Relaxed structures from a DFT study of Mo on B's site in Al7BN8 (Cm)

They can include metastable forms and reference structures, such as a clean host or a free molecule. Learned potentials proposed many of the starting structures, and made any amorphous part.

A periodic cell (Al105B14MoN120, charge +3), relaxed in r2SCAN:
240
Lattice="9.7746 -9.1373 5.2844 -9.7746 -9.1373 -5.2844 4.8652 -9.1373 -10.5552" pbc="T T T"
N -1.783 -19.853 -13.18
N -1.783 -16.696 -13.18
Al -4.914 -16.646 -13.191
Al 0.065 -22.893 -13.139
Al 0.065 -13.656 -13.139
N 0.814 -21.364 -12.269
Mo -2.29 -18.275 -12.288
N 0.544 -18.275 -12.264
N -4.232 -15.229 -12.273
N 0.814 -15.185 -12.269
Al -2.409 -15.072 -12.233
N 2.967 -21.333 -10.669
N 2.966 -15.216 -10.668
N -1.919 -12.178 -10.682
Al -4.916 -15.223 -10.55
Al -0.021 -12.17 -10.552
N 3.122 -24.375 -10.523
Al 0.131 -21.344 -10.513
Al 4.867 -21.323 -10.548
N -1.84 -18.274 -10.467
Al 0.135 -18.274 -10.456
N 3.083 -18.274 -10.524
N -1.759 -15.231 -10.53
Al 0.131 -15.205 -10.513
Al 4.867 -15.226 -10.548
N 3.122 -12.173 -10.523
Al 2.452 -10.687 -9.655
N 5.499 -25.912 -9.629
Al 2.479 -22.888 -9.632
N 5.489 -22.823 -9.627
N 0.621 -19.803 -9.605
Al 2.513 -19.788 -9.617
N 5.467 -19.822 -9.629
Al 2.513 -16.761 -9.616
N -4.271 -16.729 -9.631
N 0.621 -16.745 -9.605
N 5.467 -16.727 -9.629
N -4.274 -13.741 -9.643
Al -2.395 -13.709 -9.628
N 0.598 -13.664 -9.622
Al 2.479 -13.661 -9.632
N 5.489 -13.726 -9.627
N 0.588 -10.679 -9.629
N 5.499 -10.637 -9.629
Al -2.412 -16.62 -9.515
Al 4.939 -22.831 -7.855
Al -4.821 -13.699 -7.863
Al 4.939 -13.719 -7.854
Al 4.861 -10.766 -7.906
Al -4.815 -10.676 -7.869
Al 0.051 -10.647 -7.853
N 3.03 -22.976 -7.789
N 7.923 -22.667 -7.807
N 7.907 -19.914 -7.795
Al 0.084 -19.817 -7.817
Al 4.946 -19.781 -7.845
Al 9.828 -19.798 -7.849
N 3.032 -19.676 -7.783
N 3.032 -16.873 -7.782
Al 4.947 -16.768 -7.844
Al 9.828 -16.751 -7.849
Al 0.084 -16.733 -7.817
N 7.908 -16.636 -7.795
N 7.923 -13.882 -7.807
N -1.851 -13.835 -7.793
Al 0.065 -13.712 -7.843
N 3.03 -13.573 -7.789
N -6.733 -10.793 -7.803
N 3.004 -10.784 -7.801
N -1.86 -10.534 -7.8
N 3.003 -7.491 -7.801
N -1.837 -16.616 -7.746
N 0.658 -21.333 -6.976
Al 2.496 -21.325 -6.966
N 5.7 -21.317 -7.008
B 7.329 -21.282 -6.994
N 10.422 -21.303 -6.978
N 0.82 -18.275 -7.002
B 2.452 -18.275 -6.979
N 5.533 -18.275 -6.986
Al 7.37 -18.275 -6.974
N 10.584 -18.275 -7.002
B 7.329 -15.267 -6.994
N -4.066 -15.229 -7.012
B -2.435 -15.216 -6.962
N 0.658 -15.217 -6.976
Al 2.496 -15.225 -6.966
N 5.701 -15.232 -7.007
N 10.422 -15.246 -6.979
B -7.317 -12.203 -7.029
N -4.228 -12.189 -7.008
Al -2.39 -12.183 -6.986
N 0.81 -12.178 -7.006
B 2.426 -12.191 -6.986
N 5.543 -12.183 -6.989
N -4.071 -9.137 -7.029
B -2.44 -9.137 -7.013
N 0.64 -9.137 -6.989
Al 2.466 -9.137 -6.981
N 5.616 -9.137 -7.008
Al 7.366 -12.34 -6.948
N 2.974 -18.274 -5.391
N 12.74 -18.274 -5.381
N -1.911 -15.226 -5.384
N 7.856 -15.234 -5.397
N -6.777 -12.22 -5.435
N 2.968 -12.172 -5.397
N -1.915 -9.137 -5.409
N 2.968 -6.101 -5.396
Al 4.873 -18.274 -5.272
N 8.007 -18.274 -5.252
Al 9.876 -18.274 -5.251
Al 14.626 -18.275 -5.275
Al -0.009 -15.227 -5.263
Al 9.754 -15.241 -5.268
Al -4.875 -12.206 -5.299
N -1.756 -12.194 -5.259
Al 0.115 -12.189 -5.253
Al 4.858 -12.189 -5.265
N -6.628 -9.137 -5.259
Al -4.736 -9.138 -5.281
Al -0.02 -9.137 -5.278
Al 0.115 -6.085 -5.253
N 3.136 -21.328 -5.246
Al 5.009 -21.318 -5.249
Al 0.128 -18.275 -5.239
N 3.136 -15.221 -5.246
Al 5.009 -15.23 -5.249
N 8.016 -12.181 -5.246
N 3.093 -9.137 -5.246
Al 4.92 -9.137 -5.147
Al -7.284 -10.684 -4.516
Al -7.284 -7.59 -4.516
N 0.614 -19.825 -4.35
Al 2.494 -19.833 -4.367
N 5.492 -19.773 -4.357
Al 7.369 -19.759 -4.36
Al -2.393 -16.785 -4.352
N 5.492 -16.776 -4.357
Al 7.37 -16.79 -4.36
N 0.614 -16.724 -4.35
Al 2.494 -16.716 -4.366
Al 12.227 -16.725 -4.371
N -4.273 -13.685 -4.356
Al -2.39 -13.677 -4.358
N 0.608 -13.728 -4.351
Al 2.484 -13.736 -4.364
N 5.501 -13.671 -4.358
N -4.258 -10.691 -4.389
Al -2.367 -10.694 -4.396
Al 2.452 -10.636 -4.353
N -4.258 -7.583 -4.389
Al -2.367 -7.58 -4.396
Al 2.452 -7.637 -4.353
N 0.607 -4.547 -4.35
Al 2.484 -4.537 -4.364
N 10.362 -16.732 -4.345
Al 7.38 -13.703 -4.343
N 10.372 -13.748 -4.338
N 5.504 -10.682 -4.346
N 0.579 -10.635 -4.349
N 0.579 -7.639 -4.349
Al 7.363 -10.791 -4.231
Al 0.076 -16.764 -2.577
Al 9.826 -16.764 -2.569
Al 4.96 -16.735 -2.584
Al 0.072 -13.693 -2.577
Al 4.954 -13.711 -2.578
Al 9.84 -13.7 -2.558
Al -4.637 -10.726 -2.612
Al 0.052 -10.67 -2.57
Al 0.052 -7.604 -2.57
Al -4.637 -7.548 -2.612
Al 0.072 -4.581 -2.577
N -1.839 -16.88 -2.511
N 7.915 -16.877 -2.516
N 3.042 -16.618 -2.518
N 3.036 -13.82 -2.527
N -1.845 -13.583 -2.51
N 7.923 -13.576 -2.508
N -1.894 -10.784 -2.518
N 7.938 -10.795 -2.462
Al 4.937 -10.652 -2.547
N 3.028 -10.531 -2.525
N 3.028 -7.743 -2.525
Al 4.937 -7.621 -2.548
N -1.894 -7.49 -2.518
N -1.845 -4.691 -2.51
N 3.036 -4.454 -2.527
N 0.671 -18.274 -1.703
Al 2.51 -18.274 -1.732
Al -2.379 -15.239 -1.698
N 0.828 -15.226 -1.736
B 2.458 -15.208 -1.745
N 5.547 -15.222 -1.723
Al 7.385 -15.228 -1.701
N 10.585 -15.234 -1.721
B 12.201 -15.22 -1.702
B -2.416 -12.219 -1.701
N 0.648 -12.178 -1.712
Al 2.49 -12.177 -1.704
N 5.709 -12.182 -1.728
B 7.34 -12.195 -1.678
Al -2.389 -9.137 -1.696
N 0.8 -9.137 -1.732
B 2.439 -9.137 -1.713
N 5.543 -9.137 -1.71
Al 7.385 -9.137 -1.661
B -2.416 -6.055 -1.7
N 0.648 -6.096 -1.712
Al 2.49 -6.097 -1.704
Al -2.379 -3.035 -1.698
N 0.828 -3.048 -1.735
N 2.998 -15.191 -0.151
N 7.864 -12.185 -0.099
N 2.973 -9.137 -0.125
Al 0.123 -15.214 0.009
Al 4.899 -15.206 -0.015
N 8.018 -15.217 0.025
N 3.136 -12.167 0.017
Al 5.014 -12.175 0.03
Al 9.765 -12.185 0.022
Al 0.12 -9.137 0.028
Al 4.876 -9.137 0.013
N 8.026 -9.137 0.05
N 3.136 -6.107 0.017
Al 5.014 -6.1 0.03
Al 0.124 -3.06 0.009
N 5.501 -13.727 0.929
Al 7.384 -13.734 0.926
Al 2.503 -13.648 0.902
Al 2.49 -10.683 0.914
N 5.5 -10.632 0.929
Al 7.382 -10.626 0.933
Al 2.49 -7.591 0.914
N 5.5 -7.643 0.929
Al 2.502 -4.626 0.902
Al 9.85 -10.647 2.707
N 7.936 -10.531 2.773
B 7.346 -9.137 3.564

A periodic cell (Al105B14MoN120, charge +1, atomic moments summing to 1.8 μB), relaxed in r2SCAN:
240
Lattice="9.7746 -9.1373 5.2844 -9.7746 -9.1373 -5.2844 4.8652 -9.1373 -10.5552" pbc="T T T"
N -1.75 -19.979 -13.251
N -1.751 -16.571 -13.251
Al -4.883 -16.708 -13.153
Al 0.052 -22.884 -13.133
Al 0.052 -13.665 -13.133
N 0.821 -21.36 -12.272
Mo -2.178 -18.275 -12.303
N 0.487 -18.275 -12.268
N -4.246 -15.223 -12.275
N 0.821 -15.189 -12.272
Al -2.414 -15.101 -12.26
N 2.968 -21.331 -10.669
N 2.968 -15.218 -10.669
N -1.924 -12.178 -10.68
Al -4.915 -15.23 -10.556
Al -0.026 -12.175 -10.552
N 3.114 -24.368 -10.528
Al 0.113 -21.331 -10.522
Al 4.863 -21.323 -10.548
N 3.075 -18.274 -10.532
N -1.773 -15.237 -10.534
Al 0.113 -15.218 -10.521
Al 4.863 -15.226 -10.548
N 3.114 -12.181 -10.528
Al 4.858 -9.137 -10.549
Al 0.058 -18.274 -10.437
N -1.834 -18.275 -10.339
N 5.484 -25.907 -9.633
Al 2.472 -22.882 -9.637
N 5.484 -22.82 -9.629
N 0.626 -19.805 -9.606
Al 2.5 -19.785 -9.622
N 5.463 -19.818 -9.63
Al 2.5 -16.764 -9.622
N -4.296 -16.725 -9.624
N 0.626 -16.744 -9.605
N 5.463 -16.731 -9.63
N -4.282 -13.737 -9.642
Al -2.402 -13.724 -9.636
N 0.59 -13.672 -9.628
Al 2.472 -13.667 -9.636
N 5.484 -13.73 -9.629
N 0.589 -10.682 -9.633
Al 2.462 -10.692 -9.646
N 5.484 -10.643 -9.634
Al -2.425 -16.661 -9.533
Al 4.932 -22.843 -7.854
Al -4.824 -13.702 -7.864
Al 4.932 -13.706 -7.855
Al -4.818 -10.675 -7.867
Al 4.892 -10.703 -7.869
Al 0.058 -10.647 -7.855
N 3.02 -22.969 -7.796
N 7.911 -22.649 -7.798
N 7.903 -19.908 -7.796
Al 0.068 -19.821 -7.827
Al 4.94 -19.783 -7.845
Al 9.821 -19.8 -7.848
N 3.027 -19.673 -7.784
N 3.028 -16.876 -7.784
Al 4.941 -16.767 -7.845
Al 9.822 -16.75 -7.848
Al 0.069 -16.729 -7.827
N 7.903 -16.642 -7.796
N 7.911 -13.9 -7.798
N -1.857 -13.834 -7.794
Al 0.059 -13.715 -7.847
N 3.02 -13.581 -7.795
N -6.737 -10.791 -7.804
N 3 -10.797 -7.801
N -1.858 -10.534 -7.801
N 3 -7.478 -7.802
N -1.852 -16.603 -7.74
N 0.651 -21.332 -6.976
Al 2.49 -21.324 -6.97
N 5.692 -21.315 -7.011
B 7.326 -21.292 -7.001
N 10.417 -21.305 -6.98
N 0.809 -18.275 -7.005
B 2.443 -18.275 -6.984
N 5.528 -18.275 -6.985
Al 7.366 -18.275 -6.973
N 10.578 -18.275 -7.002
B 7.326 -15.258 -7.001
N -4.075 -15.229 -7.008
B -2.439 -15.225 -6.967
N 0.651 -15.219 -6.976
Al 2.49 -15.226 -6.97
N 5.692 -15.235 -7.011
N 10.417 -15.244 -6.981
Al 7.361 -12.312 -6.976
B -7.319 -12.207 -7.022
N -4.23 -12.19 -7.01
Al -2.391 -12.184 -6.987
N 0.803 -12.182 -7.009
B 2.427 -12.182 -6.996
N 5.529 -12.189 -6.991
N -4.071 -9.137 -7.028
B -2.437 -9.137 -7.009
N 0.65 -9.137 -6.992
Al 2.488 -9.137 -6.977
N 5.525 -9.137 -7.005
N -6.785 -12.221 -5.452
N 2.968 -18.274 -5.392
N 12.736 -18.275 -5.382
N -1.918 -15.223 -5.378
N 7.851 -15.235 -5.395
N 2.961 -12.175 -5.399
N -1.9 -9.137 -5.413
N 2.961 -6.099 -5.399
Al 5.005 -21.32 -5.252
Al 4.868 -18.275 -5.271
N 8.005 -18.275 -5.25
Al -0.016 -15.226 -5.263
Al 5.005 -15.229 -5.252
Al 9.748 -15.237 -5.268
Al -4.884 -12.195 -5.299
N -1.756 -12.194 -5.26
Al 0.117 -12.189 -5.254
Al 4.859 -12.182 -5.272
N 8.002 -12.175 -5.25
Al -4.746 -9.138 -5.273
Al -0.007 -9.137 -5.279
Al 0.117 -6.086 -5.255
N 3.13 -21.325 -5.249
Al 0.12 -18.275 -5.243
Al 9.878 -18.275 -5.249
N 3.13 -15.225 -5.248
N -6.636 -9.138 -5.249
N 3.085 -9.137 -5.234
Al 4.944 -9.137 -5.212
Al -7.287 -10.696 -4.475
Al -7.287 -7.579 -4.475
N 0.607 -19.825 -4.351
Al 2.488 -19.833 -4.364
N 5.489 -19.772 -4.357
Al 7.369 -19.763 -4.359
Al -2.398 -16.784 -4.352
N 5.489 -16.777 -4.357
Al 7.369 -16.787 -4.359
N 0.607 -16.725 -4.351
Al 2.488 -16.717 -4.363
Al 12.236 -16.72 -4.362
N -4.284 -13.68 -4.354
Al -2.399 -13.673 -4.357
N 0.605 -13.729 -4.351
Al 2.484 -13.733 -4.369
N 5.492 -13.675 -4.358
Al 7.372 -13.688 -4.353
N -4.239 -10.69 -4.4
Al -2.367 -10.69 -4.394
Al 2.46 -10.632 -4.353
N -4.239 -7.585 -4.4
Al -2.368 -7.584 -4.395
Al 2.46 -7.642 -4.353
N 0.605 -4.546 -4.351
Al 2.483 -4.541 -4.369
N 10.363 -16.729 -4.349
N 10.364 -13.74 -4.344
N 5.479 -10.686 -4.34
N 0.58 -10.639 -4.346
N 0.58 -7.636 -4.346
Al 7.35 -10.751 -4.249
Al 0.072 -16.763 -2.573
Al 9.833 -16.766 -2.57
Al 4.956 -16.736 -2.582
Al 0.069 -13.693 -2.577
Al 4.951 -13.709 -2.58
Al 9.833 -13.698 -2.563
Al -4.709 -10.744 -2.631
Al 0.044 -10.667 -2.569
Al 4.932 -10.649 -2.558
Al 0.044 -7.608 -2.569
Al 4.932 -7.624 -2.558
Al -4.709 -7.53 -2.631
Al 0.069 -4.582 -2.577
N -1.844 -16.88 -2.512
N 7.917 -16.878 -2.517
N 3.038 -16.621 -2.52
N 3.032 -13.816 -2.532
N -1.847 -13.582 -2.514
N 7.917 -13.578 -2.511
N -1.894 -10.778 -2.516
N 7.923 -10.809 -2.456
N 3.02 -10.53 -2.515
N 3.02 -7.744 -2.515
N -1.894 -7.496 -2.516
N -1.847 -4.692 -2.514
N 3.032 -4.458 -2.532
N 0.664 -18.275 -1.706
Al 2.505 -18.275 -1.714
Al -2.384 -15.235 -1.7
N 0.821 -15.223 -1.736
B 2.455 -15.205 -1.737
N 5.544 -15.222 -1.726
Al 7.383 -15.228 -1.703
N 10.578 -15.231 -1.725
B 12.201 -15.23 -1.712
B -2.426 -12.214 -1.701
N 0.644 -12.177 -1.713
Al 2.486 -12.177 -1.703
N 5.699 -12.182 -1.723
B 7.335 -12.186 -1.683
Al -2.436 -9.137 -1.698
N 0.798 -9.137 -1.73
B 2.435 -9.137 -1.712
N 5.536 -9.137 -1.707
Al 7.378 -9.137 -1.671
B -2.426 -6.061 -1.701
N 0.644 -6.098 -1.713
Al 2.487 -6.098 -1.703
N 0.821 -3.051 -1.736
Al -2.384 -3.039 -1.699
N 2.99 -15.192 -0.167
N 7.857 -12.189 -0.094
N 2.97 -9.137 -0.121
Al 0.119 -15.219 0.017
Al 4.89 -15.217 -0.015
N 8.019 -15.217 0.024
N 3.129 -12.168 0.02
Al 5.007 -12.178 0.031
Al 9.758 -12.187 0.021
Al 0.107 -9.137 0.023
Al 4.873 -9.137 0.012
N 8.018 -9.137 0.047
N 3.129 -6.106 0.02
Al 5.007 -6.096 0.031
Al 0.119 -3.055 0.017
Al 2.499 -13.656 0.907
N 5.49 -13.732 0.93
Al 7.376 -13.739 0.927
Al 2.485 -10.683 0.915
N 5.494 -10.633 0.93
Al 7.376 -10.628 0.932
Al 2.485 -7.592 0.916
N 5.494 -7.642 0.93
Al 2.499 -4.62 0.906
Al 9.847 -10.649 2.711
N 7.931 -10.533 2.773
B 7.343 -9.137 3.571

A periodic cell (Al105B14MoN120, charge -1, atomic moments summing to 3.2 μB), relaxed in r2SCAN:
240
Lattice="9.7746 -9.1373 5.2844 -9.7746 -9.1373 -5.2844 4.8652 -9.1373 -10.5552" pbc="T T T"
N -1.694 -20.187 -13.337
N -1.694 -16.361 -13.338
Al -4.872 -16.71 -13.151
Al 0.031 -22.873 -13.123
Al 0.031 -13.677 -13.123
Mo -2.206 -18.273 -12.397
N 0.847 -21.364 -12.269
N 0.456 -18.274 -12.282
N -4.251 -15.21 -12.274
N 0.847 -15.186 -12.269
Al -2.41 -15.099 -12.256
N 2.983 -21.331 -10.67
N 2.983 -15.218 -10.67
N -1.922 -12.168 -10.667
Al -4.909 -15.23 -10.559
Al -0.026 -12.177 -10.551
N 3.116 -24.363 -10.534
Al 0.11 -21.326 -10.527
Al 4.872 -21.327 -10.548
N 3.078 -18.275 -10.545
N -1.769 -15.216 -10.52
Al 0.11 -15.223 -10.527
Al 4.872 -15.223 -10.548
N 3.116 -12.186 -10.534
Al 4.868 -9.138 -10.544
Al 0.001 -18.275 -10.433
N -1.811 -18.275 -10.173
N 5.477 -25.903 -9.643
Al 2.477 -22.877 -9.64
N 5.489 -22.822 -9.631
N 0.637 -19.808 -9.612
Al 2.496 -19.783 -9.635
N 5.466 -19.817 -9.633
Al 2.496 -16.767 -9.635
N -4.304 -16.716 -9.622
Al -2.418 -16.677 -9.551
N 0.637 -16.741 -9.612
N 5.466 -16.734 -9.633
N -4.285 -13.73 -9.641
Al -2.403 -13.72 -9.63
N 0.598 -13.673 -9.631
Al 2.478 -13.673 -9.64
N 5.488 -13.728 -9.631
N 0.595 -10.682 -9.637
Al 2.471 -10.697 -9.647
N 5.478 -10.647 -9.643
Al 4.935 -22.842 -7.856
Al -4.823 -13.697 -7.863
Al 0.058 -13.714 -7.852
Al 4.934 -13.708 -7.856
Al -4.822 -10.669 -7.865
Al 4.903 -10.702 -7.867
Al 0.071 -10.646 -7.855
N 3.021 -22.96 -7.801
N 7.891 -22.599 -7.77
N 7.904 -19.893 -7.798
Al 0.05 -19.824 -7.845
Al 4.937 -19.781 -7.849
Al 9.819 -19.8 -7.848
N 3.025 -19.669 -7.793
N 3.025 -16.881 -7.793
Al 4.937 -16.77 -7.848
Al 0.05 -16.726 -7.845
N 7.904 -16.657 -7.798
Al 9.82 -16.75 -7.848
N 7.892 -13.951 -7.771
N -1.854 -13.818 -7.791
N 3.021 -13.59 -7.801
N -6.738 -10.784 -7.824
N 2.994 -10.818 -7.804
N -1.848 -10.532 -7.8
N 2.994 -7.457 -7.804
N -1.869 -16.565 -7.719
N 0.646 -21.329 -6.979
Al 2.486 -21.32 -6.979
N 5.682 -21.305 -7.013
B 7.332 -21.295 -7.014
N 10.415 -21.308 -6.983
N 0.796 -18.275 -7.015
B 2.437 -18.275 -6.999
N 5.527 -18.275 -6.985
Al 7.366 -18.275 -6.97
N 10.58 -18.275 -7.004
B 7.332 -15.254 -7.014
N -4.083 -15.223 -7.002
B -2.436 -15.234 -6.967
N 0.646 -15.221 -6.979
Al 2.486 -15.23 -6.979
N 5.682 -15.245 -7.013
N 10.415 -15.242 -6.983
Al 7.365 -12.314 -6.972
B -7.315 -12.206 -7.012
N -4.231 -12.183 -7.007
Al -2.391 -12.178 -6.98
N 0.804 -12.184 -7.01
B 2.43 -12.176 -7.005
N 5.523 -12.202 -6.989
N -4.058 -9.137 -7.03
B -2.424 -9.137 -7.011
N 0.673 -9.138 -6.997
Al 2.524 -9.138 -6.978
N 5.42 -9.138 -7.019
N -6.799 -12.209 -5.489
N 2.963 -18.275 -5.404
N 12.738 -18.275 -5.385
N -1.921 -15.213 -5.363
N 7.853 -15.245 -5.382
N 2.963 -12.178 -5.399
N -1.874 -9.137 -5.421
N 2.963 -6.096 -5.399
N 3.128 -21.322 -5.257
Al 5.005 -21.317 -5.255
Al 0.113 -18.275 -5.252
Al 4.865 -18.275 -5.271
Al -0.021 -15.223 -5.266
N 3.128 -15.228 -5.257
Al 5.006 -15.232 -5.255
Al 9.748 -15.236 -5.266
Al -4.901 -12.174 -5.294
N -1.747 -12.19 -5.257
Al 0.123 -12.189 -5.254
Al 4.865 -12.182 -5.275
N -6.616 -9.137 -5.283
Al -4.738 -9.138 -5.27
Al 0.014 -9.137 -5.284
Al 0.123 -6.086 -5.254
N 8.008 -18.275 -5.247
Al 9.882 -18.275 -5.25
N 8.006 -12.196 -5.236
N 3.084 -9.137 -5.223
Al 4.964 -9.137 -5.226
N 0.602 -19.824 -4.358
Al 2.484 -19.831 -4.371
N 5.49 -19.77 -4.356
Al 7.37 -19.762 -4.356
Al -2.4 -16.781 -4.356
N 5.49 -16.779 -4.356
Al 7.371 -16.788 -4.356
N 0.602 -16.726 -4.357
Al 2.484 -16.719 -4.371
N 10.37 -16.731 -4.352
Al 12.246 -16.715 -4.363
Al -2.41 -13.661 -4.353
N 0.611 -13.731 -4.355
Al 2.489 -13.734 -4.373
N 5.489 -13.682 -4.356
Al -7.274 -10.671 -4.434
N -4.21 -10.684 -4.409
Al -2.356 -10.682 -4.393
Al 2.473 -10.633 -4.35
Al -7.275 -7.603 -4.435
N -4.211 -7.591 -4.41
Al -2.356 -7.593 -4.393
Al 2.473 -7.641 -4.35
N 0.611 -4.545 -4.355
Al 2.489 -4.54 -4.373
N -4.3 -13.671 -4.349
Al 7.371 -13.692 -4.347
N 10.372 -13.739 -4.347
N 5.47 -10.696 -4.337
Al 7.357 -10.736 -4.266
N 0.591 -10.64 -4.345
N 0.591 -7.635 -4.345
Al 0.072 -16.763 -2.576
Al 9.846 -16.766 -2.57
Al 4.952 -16.742 -2.581
Al 0.071 -13.692 -2.581
Al 4.951 -13.714 -2.579
Al 9.832 -13.699 -2.568
Al -4.741 -10.767 -2.646
Al 0.046 -10.664 -2.568
Al 4.939 -10.652 -2.562
Al 0.046 -7.611 -2.568
Al 4.939 -7.622 -2.562
Al -4.741 -7.508 -2.647
Al 0.071 -4.583 -2.581
N -1.846 -16.879 -2.515
N 7.927 -16.879 -2.515
N 3.036 -16.627 -2.54
N 3.034 -13.81 -2.54
N -1.842 -13.583 -2.517
N 7.92 -13.594 -2.507
N -1.881 -10.768 -2.518
N 3.024 -10.532 -2.508
N 3.024 -7.743 -2.508
N -1.882 -7.506 -2.518
N -1.842 -4.692 -2.517
N 3.033 -4.464 -2.54
N 7.905 -10.847 -2.434
N 0.661 -18.275 -1.711
Al 2.505 -18.275 -1.72
Al -2.385 -15.231 -1.702
N 0.814 -15.222 -1.747
B 2.459 -15.206 -1.728
N 5.543 -15.228 -1.723
Al 7.383 -15.233 -1.696
N 10.578 -15.228 -1.725
B 12.205 -15.237 -1.721
B -2.426 -12.218 -1.698
N 0.649 -12.177 -1.715
Al 2.491 -12.18 -1.701
N 5.691 -12.188 -1.718
B 7.338 -12.177 -1.683
Al -2.469 -9.137 -1.705
N 0.809 -9.137 -1.731
B 2.445 -9.137 -1.711
N 5.537 -9.137 -1.708
Al 7.379 -9.137 -1.693
B -2.427 -6.057 -1.698
N 0.649 -6.097 -1.715
Al 2.491 -6.095 -1.701
N 0.814 -3.053 -1.747
Al -2.385 -3.043 -1.703
N 2.975 -15.203 -0.205
N 7.853 -12.198 -0.079
N 2.974 -9.138 -0.118
Al 0.129 -15.223 0.014
Al 4.874 -15.238 -0.01
N 8.027 -15.222 0.028
N 3.123 -12.18 0.028
Al 5 -12.186 0.033
Al 9.753 -12.189 0.019
Al 0.104 -9.138 0.016
Al 4.876 -9.137 0.008
N 8.011 -9.137 0.04
N 3.123 -6.096 0.029
Al 5.001 -6.089 0.033
Al 0.129 -3.052 0.014
Al 7.365 -13.751 0.931
Al 2.504 -13.683 0.92
N 5.474 -13.742 0.936
Al 2.487 -10.686 0.917
N 5.492 -10.636 0.929
Al 7.374 -10.631 0.928
Al 2.487 -7.589 0.917
N 5.492 -7.639 0.929
Al 2.504 -4.592 0.919
Al 9.847 -10.649 2.708
N 7.928 -10.533 2.769
B 7.346 -9.137 3.572
